Relaxed structures from a DFT study of these cases:
- the reaction Ti* + CH3OH(g) → Ti(OCH3)* + H* (on O) at a top Ti atom (originally bonded to 5 O) on bare rutile TiO2(110)
- a top Ti atom (originally bonded to 5 O) carrying 1 OCH3 (the surface has 1 H on its O atoms) on bare rutile TiO2(110)

They can include metastable forms and reference structures, such as a clean host or a free molecule. Learned potentials proposed many of the starting structures, and made any amorphous part.

A slab (CH16O79Ti36), relaxed in r2SCAN+rVV10 with the first 54 atoms held:
132
Lattice="10.9719 0 0 3.3121 10.4601 0 0 0 30" pbc="T T F"
H 0.693 0.504 6
H 3.074 2.247 6
H 5.455 3.991 6
H 7.835 5.734 6
H 10.216 7.477 6
H 12.597 9.221 6
H 6.201 1.511 6.433
O 2.484 1.582 6.391
O 4.865 3.325 6.391
H 8.581 3.255 6.433
H 10.962 4.998 6.433
O 7.245 5.068 6.391
H 2.371 6.741 6.433
O 9.626 6.812 6.391
H 4.751 8.485 6.433
O 12.007 8.555 6.391
H 7.132 10.228 6.433
O 3.415 10.299 6.391
O 6.676 0.872 7.001
O 9.057 2.615 7.001
O 11.438 4.358 7.001
O 2.846 6.102 7.001
O 5.227 7.845 7.001
O 7.608 9.588 7.001
Ti 0 0 8.27
Ti 5.486 0 8.27
O 9.032 0.152 8.27
O 4.321 1.591 8.27
Ti 2.381 1.743 8.27
Ti 7.867 1.743 8.27
O 11.413 1.895 8.27
O 6.701 3.335 8.27
Ti 4.761 3.487 8.27
Ti 10.247 3.487 8.27
O 2.821 3.639 8.27
O 9.082 5.078 8.27
Ti 1.656 5.23 8.27
Ti 7.142 5.23 8.27
O 5.202 5.382 8.27
O 11.463 6.821 8.27
Ti 4.037 6.973 8.27
Ti 9.523 6.973 8.27
O 7.583 7.125 8.27
O 2.871 8.565 8.27
Ti 6.417 8.717 8.27
Ti 11.903 8.717 8.27
O 9.963 8.869 8.27
O 5.252 10.308 8.27
O 6.676 0.872 9.538
O 9.057 2.615 9.538
O 11.438 4.358 9.538
O 2.846 6.102 9.538
O 5.227 7.845 9.538
O 7.608 9.588 9.538
O 2.402 1.728 10.313
O 4.77 3.463 10.294
O 7.168 5.218 10.291
O 9.547 6.958 10.304
O 11.925 8.702 10.292
O 3.349 10.458 10.296
Ti 5.978 4.266 11.409
Ti 13.195 9.551 11.41
O 8.637 0.698 11.534
O 4.813 5.932 11.532
Ti 8.387 6.03 11.464
O 7.188 7.663 11.533
Ti 10.784 7.786 11.464
O 9.579 9.414 11.533
Ti 6.726 0.811 11.601
Ti 1.307 0.859 11.579
O 4.759 1.021 11.568
O 11.011 2.445 11.558
Ti 3.57 2.512 11.566
O 7.121 2.762 11.552
O 2.428 4.195 11.553
O 9.501 4.513 11.564
O 11.885 6.258 11.564
Ti 5.281 7.793 11.6
O 3.3 7.998 11.552
O 5.673 9.727 11.568
Ti 9.101 2.562 11.678
Ti 11.487 4.306 11.675
Ti 2.898 6.052 11.675
Ti 7.652 9.541 11.691
O 2.404 1.734 12.846
O 4.785 3.509 12.815
O 7.157 5.224 12.833
O 9.533 6.973 12.839
O 11.916 8.711 12.834
O 14.274 10.447 12.824
O 6.715 0.827 13.519
O 9.066 2.589 13.535
O 11.454 4.346 13.532
O 2.879 6.089 13.533
O 5.264 7.809 13.52
O 7.655 9.531 13.523
Ti 4.768 3.473 14.602
Ti 7.163 5.2 14.617
Ti 9.532 6.971 14.632
Ti 11.932 8.696 14.619
Ti 3.329 10.454 14.614
Ti 5.608 0.05 14.881
O 4.381 1.621 14.866
O 11.417 1.817 14.934
O 6.705 3.362 14.942
O 2.899 3.61 14.935
O 2.851 8.573 14.945
Ti 6.344 8.614 14.885
O 5.218 10.275 14.903
O 9.072 0.091 14.971
Ti 7.927 1.752 15.008
Ti 10.28 3.473 15.003
O 9.076 5.11 14.959
Ti 1.664 5.202 14.993
O 5.259 5.332 14.968
O 11.445 6.843 14.958
Ti 4.019 6.922 15.008
O 7.63 7.086 14.972
O 9.995 8.818 14.973
Ti 2.41 1.702 15.08
O 6.683 0.867 16.057
O 9.081 2.613 16.089
O 11.478 4.318 16.08
O 2.852 6.075 16.088
O 5.24 7.836 16.057
O 7.587 9.625 16.117
H 7.157 10.175 16.784
O 2.576 1.685 16.867
H 4.375 2.392 17.58
H 3.002 3.542 17.65
C 3.296 2.494 17.766
H 3.087 2.172 18.788

A slab (CH16O79Ti36), relaxed in r2SCAN+rVV10 with the first 54 atoms held:
132
Lattice="10.9719 0 0 3.3121 10.4601 0 0 0 30" pbc="T T F"
H 0.693 0.504 6
H 3.074 2.247 6
H 5.455 3.991 6
H 7.835 5.734 6
H 10.216 7.477 6
H 12.597 9.221 6
H 6.201 1.511 6.433
O 2.484 1.582 6.391
O 4.865 3.325 6.391
H 8.581 3.255 6.433
H 10.962 4.998 6.433
O 7.245 5.068 6.391
H 2.371 6.741 6.433
O 9.626 6.812 6.391
H 4.751 8.485 6.433
O 12.007 8.555 6.391
H 7.132 10.228 6.433
O 3.415 10.299 6.391
O 6.676 0.872 7.001
O 9.057 2.615 7.001
O 11.438 4.358 7.001
O 2.846 6.102 7.001
O 5.227 7.845 7.001
O 7.608 9.588 7.001
Ti 0 0 8.27
Ti 5.486 0 8.27
O 9.032 0.152 8.27
O 4.321 1.591 8.27
Ti 2.381 1.743 8.27
Ti 7.867 1.743 8.27
O 11.413 1.895 8.27
O 6.701 3.335 8.27
Ti 4.761 3.487 8.27
Ti 10.247 3.487 8.27
O 2.821 3.639 8.27
O 9.082 5.078 8.27
Ti 1.656 5.23 8.27
Ti 7.142 5.23 8.27
O 5.202 5.382 8.27
O 11.463 6.821 8.27
Ti 4.037 6.973 8.27
Ti 9.523 6.973 8.27
O 7.583 7.125 8.27
O 2.871 8.565 8.27
Ti 6.417 8.717 8.27
Ti 11.903 8.717 8.27
O 9.963 8.869 8.27
O 5.252 10.308 8.27
O 6.676 0.872 9.538
O 9.057 2.615 9.538
O 11.438 4.358 9.538
O 2.846 6.102 9.538
O 5.227 7.845 9.538
O 7.608 9.588 9.538
O 2.405 1.728 10.312
O 4.764 3.465 10.293
O 7.162 5.226 10.29
O 9.542 6.966 10.303
O 11.92 8.703 10.291
O 3.351 10.459 10.294
Ti 5.967 4.276 11.405
Ti 13.188 9.562 11.405
O 8.636 0.697 11.532
O 11.016 2.451 11.547
O 7.121 2.767 11.542
O 9.502 4.518 11.548
O 4.806 5.928 11.545
Ti 8.383 6.035 11.461
Ti 10.786 7.783 11.468
O 9.576 9.417 11.546
Ti 6.72 0.815 11.6
Ti 1.309 0.859 11.581
O 4.761 1.021 11.564
Ti 3.571 2.506 11.573
O 2.42 4.195 11.551
Ti 11.491 4.297 11.597
O 11.879 6.255 11.552
O 7.193 7.671 11.553
O 3.294 7.998 11.554
O 5.678 9.73 11.575
Ti 9.088 2.572 11.691
Ti 2.897 6.062 11.675
Ti 5.271 7.802 11.674
Ti 7.651 9.535 11.678
O 2.405 1.734 12.845
O 4.793 3.498 12.817
O 7.16 5.22 12.828
O 9.536 6.967 12.842
O 11.916 8.707 12.832
O 14.274 10.448 12.818
O 6.719 0.861 13.521
O 9.069 2.597 13.526
O 11.435 4.352 13.517
O 2.857 6.094 13.533
O 5.249 7.812 13.536
O 7.644 9.564 13.536
Ti 0.006 0.01 14.61
Ti 4.764 3.477 14.606
Ti 7.157 5.212 14.611
Ti 9.534 6.968 14.634
Ti 11.928 8.699 14.616
O 4.364 1.637 14.91
Ti 7.786 1.659 14.897
O 11.393 1.838 14.907
Ti 10.367 3.539 14.878
O 2.902 3.635 14.913
O 5.193 10.289 14.92
O 9.057 0.104 14.95
O 6.712 3.363 14.965
O 9.076 5.095 14.974
Ti 1.718 5.247 14.993
O 5.26 5.336 14.963
O 11.448 6.846 14.961
Ti 4.066 6.973 15.01
O 7.633 7.072 14.973
O 2.847 8.588 14.954
Ti 6.41 8.698 15.003
O 10 8.814 14.972
Ti 8.772 10.422 14.994
Ti 2.401 1.716 15.113
O 11.47 4.325 16.048
O 6.688 0.868 16.062
O 9.087 2.589 16.123
O 2.87 6.094 16.089
O 5.244 7.83 16.09
O 7.593 9.603 16.08
O 2.479 1.803 16.877
H 8.79 3.012 16.933
H 4.33 2.147 17.686
H 3.211 3.552 17.658
C 3.289 2.47 17.808
H 2.958 2.223 18.818

A slab (CH16O79Ti36), relaxed in r2SCAN+rVV10 with the first 54 atoms held:
132
Lattice="10.9719 0 0 3.3121 10.4601 0 0 0 30" pbc="T T F"
H 0.693 0.504 6
H 3.074 2.247 6
H 5.455 3.991 6
H 7.835 5.734 6
H 10.216 7.477 6
H 12.597 9.221 6
H 6.201 1.511 6.433
O 2.484 1.582 6.391
O 4.865 3.325 6.391
H 8.581 3.255 6.433
H 10.962 4.998 6.433
O 7.245 5.068 6.391
H 2.371 6.741 6.433
O 9.626 6.812 6.391
H 4.751 8.485 6.433
O 12.007 8.555 6.391
H 7.132 10.228 6.433
O 3.415 10.299 6.391
O 6.676 0.872 7.001
O 9.057 2.615 7.001
O 11.438 4.358 7.001
O 2.846 6.102 7.001
O 5.227 7.845 7.001
O 7.608 9.588 7.001
Ti 0 0 8.27
Ti 5.486 0 8.27
O 9.032 0.152 8.27
O 4.321 1.591 8.27
Ti 2.381 1.743 8.27
Ti 7.867 1.743 8.27
O 11.413 1.895 8.27
O 6.701 3.335 8.27
Ti 4.761 3.487 8.27
Ti 10.247 3.487 8.27
O 2.821 3.639 8.27
O 9.082 5.078 8.27
Ti 1.656 5.23 8.27
Ti 7.142 5.23 8.27
O 5.202 5.382 8.27
O 11.463 6.821 8.27
Ti 4.037 6.973 8.27
Ti 9.523 6.973 8.27
O 7.583 7.125 8.27
O 2.871 8.565 8.27
Ti 6.417 8.717 8.27
Ti 11.903 8.717 8.27
O 9.963 8.869 8.27
O 5.252 10.308 8.27
O 6.676 0.872 9.538
O 9.057 2.615 9.538
O 11.438 4.358 9.538
O 2.846 6.102 9.538
O 5.227 7.845 9.538
O 7.608 9.588 9.538
O 2.406 1.722 10.312
O 4.779 3.458 10.298
O 7.176 5.208 10.296
O 9.554 6.948 10.305
O 11.93 8.69 10.296
O 3.351 10.448 10.299
Ti 5.932 4.331 11.415
Ti 13.145 9.614 11.415
O 8.649 0.695 11.547
O 11.018 2.45 11.529
O 2.422 4.191 11.526
Ti 11.379 4.449 11.46
O 4.811 5.919 11.547
Ti 8.288 6.163 11.47
O 7.193 7.668 11.534
Ti 10.688 7.919 11.47
O 9.574 9.411 11.535
Ti 1.239 0.948 11.58
O 4.752 1.024 11.588
Ti 3.5 2.607 11.566
O 7.136 2.767 11.583
O 9.522 4.516 11.599
O 11.875 6.239 11.598
O 3.293 7.988 11.583
O 5.673 9.734 11.59
Ti 6.69 0.9 11.683
Ti 9.091 2.591 11.745
Ti 2.87 6.071 11.743
Ti 5.206 7.849 11.685
Ti 7.581 9.637 11.679
O 4.781 3.496 12.827
O 7.163 5.223 12.834
O 9.528 6.979 12.839
O 11.917 8.704 12.835
O 3.31 10.454 12.832
O 2.361 1.79 12.855
H 1.199 3.37 13.43
O 6.728 0.828 13.536
O 11.595 4.154 13.519
O 5.264 7.791 13.538
O 7.654 9.534 13.526
O 9.1 2.573 13.57
O 2.883 6.055 13.568
Ti 4.769 3.46 14.618
Ti 7.174 5.182 14.619
Ti 9.556 6.94 14.631
Ti 11.952 8.68 14.619
Ti 3.345 10.451 14.626
O 4.387 1.61 14.916
O 9.123 5.065 14.913
O 11.474 6.788 14.914
O 5.222 10.255 14.925
O 9.083 0.065 14.972
Ti 7.868 1.69 15.035
O 11.441 1.804 14.991
O 6.716 3.337 14.951
O 2.912 3.593 14.987
O 5.28 5.314 14.971
Ti 4.1 6.962 15.036
O 7.66 7.033 14.993
O 2.875 8.557 14.951
Ti 6.461 8.679 15.001
O 10.039 8.776 14.992
Ti 8.835 10.411 14.992
Ti 10.241 3.42 15.114
Ti 1.732 5.226 15.109
Ti 2.455 1.649 15.214
O 6.695 0.824 16.094
O 9.06 2.565 16.145
O 11.472 4.327 16.113
O 2.907 6.084 16.146
O 5.281 7.811 16.095
O 7.626 9.581 16.069
O 2.568 1.687 16.966
H 4.448 1.874 17.766
C 3.429 2.24 17.93
H 3.404 3.333 17.859
H 3.093 1.938 18.923
